Relaxed crystal structures

Sm3CuGeS7 (P63), relaxed in r2SCANh:
{"group": "P6_3", "cell": {"a": 10.049, "c": 5.819}, "sites": [["Sm", "6c", 0.1293, 0.3569, 0], ["Cu", "2a", 0, 0, 0.0391], ["Ge", "2b", "1/3", "2/3", 0.4167], ["S", "2b", "1/3", "2/3", 0.7906], ["S", "6c", 0.0934, 0.2543, 0.5257], ["S", "6c", 0.1031, 0.5822, 0.2619]]}

AgMg2AlTe4 (I-42m), relaxed in r2SCANh:
{"group": "I-42m", "cell": {"a": 6.431, "c": 12.435}, "sites": [["Ag", "2a", 0, 0, 0], ["Mg", "4d", 0, 0.5, 0.25], ["Al", "2b", 0, 0, 0.5], ["Te", "8i", 0.2366, 0.2366, 0.3792]]}

Ag2MgSiTe4 (I-42m), relaxed in r2SCANh:
{"group": "I-42m", "cell": {"a": 6.277, "c": 12.669}, "sites": [["Ag", "4d", 0, 0.5, 0.25], ["Mg", "2a", 0, 0, 0], ["Si", "2b", 0, 0, 0.5], ["Te", "8i", 0.2289, 0.2289, 0.381]]}

Ag2MgSiTe4 (I-4), relaxed in r2SCANh:
{"group": "I-4", "cell": {"a": 6.39, "c": 12.224}, "sites": [["Ag", "2a", 0, 0, 0], ["Ag", "2c", 0, 0.5, 0.25], ["Mg", "2d", 0, 0.5, 0.75], ["Si", "2b", 0, 0, 0.5], ["Te", "8g", 0.2704, 0.2712, 0.1182]]}

CdGaSbS (R3m), relaxed in r2SCANh:
{"group": "R3m", "cell": {"a": 4.25, "c": 20.715}, "sites": [["Cd", "3a", 0, 0, 0], ["Ga", "3a", 0, 0, 0.4892], ["Sb", "3a", 0, 0, 0.8655], ["S", "3a", 0, 0, 0.3766]]}

CdGaSbS (Pca21), relaxed in r2SCANh:
{"group": "Pca2_1", "cell": {"a": 7.336, "b": 8.368, "c": 6.982}, "sites": [["Ga", "4a", 0.0658, 0.1332, 0], ["Cd", "4a", 0.0951, 0.628, 0.0475], ["Sb", "4a", 0.0964, 0.1257, 0.3751], ["S", "4a", 0.0739, 0.6247, 0.4179]]}

CuMg2InSe4 (Cm), relaxed in r2SCANh:
{"group": "Cm", "cell": {"a": 15.312, "b": 4.171, "c": 7.21, "beta": 118.12}, "sites": [["Cu", "2a", 0, 0, 0], ["Mg", "2a", 0.2462, 0, 0.5867], ["Mg", "2a", 0.7426, 0, 0.1], ["In", "2a", 0.49, 0, 0.5195], ["Se", "2a", 0.181, 0, 0.195], ["Se", "2a", 0.4362, 0, 0.8062], ["Se", "2a", 0.6838, 0, 0.7005], ["Se", "2a", 0.9364, 0, 0.2657]]}

CuMg2InSe4 (I-42m), relaxed in r2SCANh:
{"group": "I-42m", "cell": {"a": 5.884, "c": 11.718}, "sites": [["Cu", "2a", 0, 0, 0], ["Mg", "4d", 0, 0.5, 0.25], ["In", "2b", 0, 0, 0.5], ["Se", "8i", 0.2394, 0.2394, 0.1222]]}
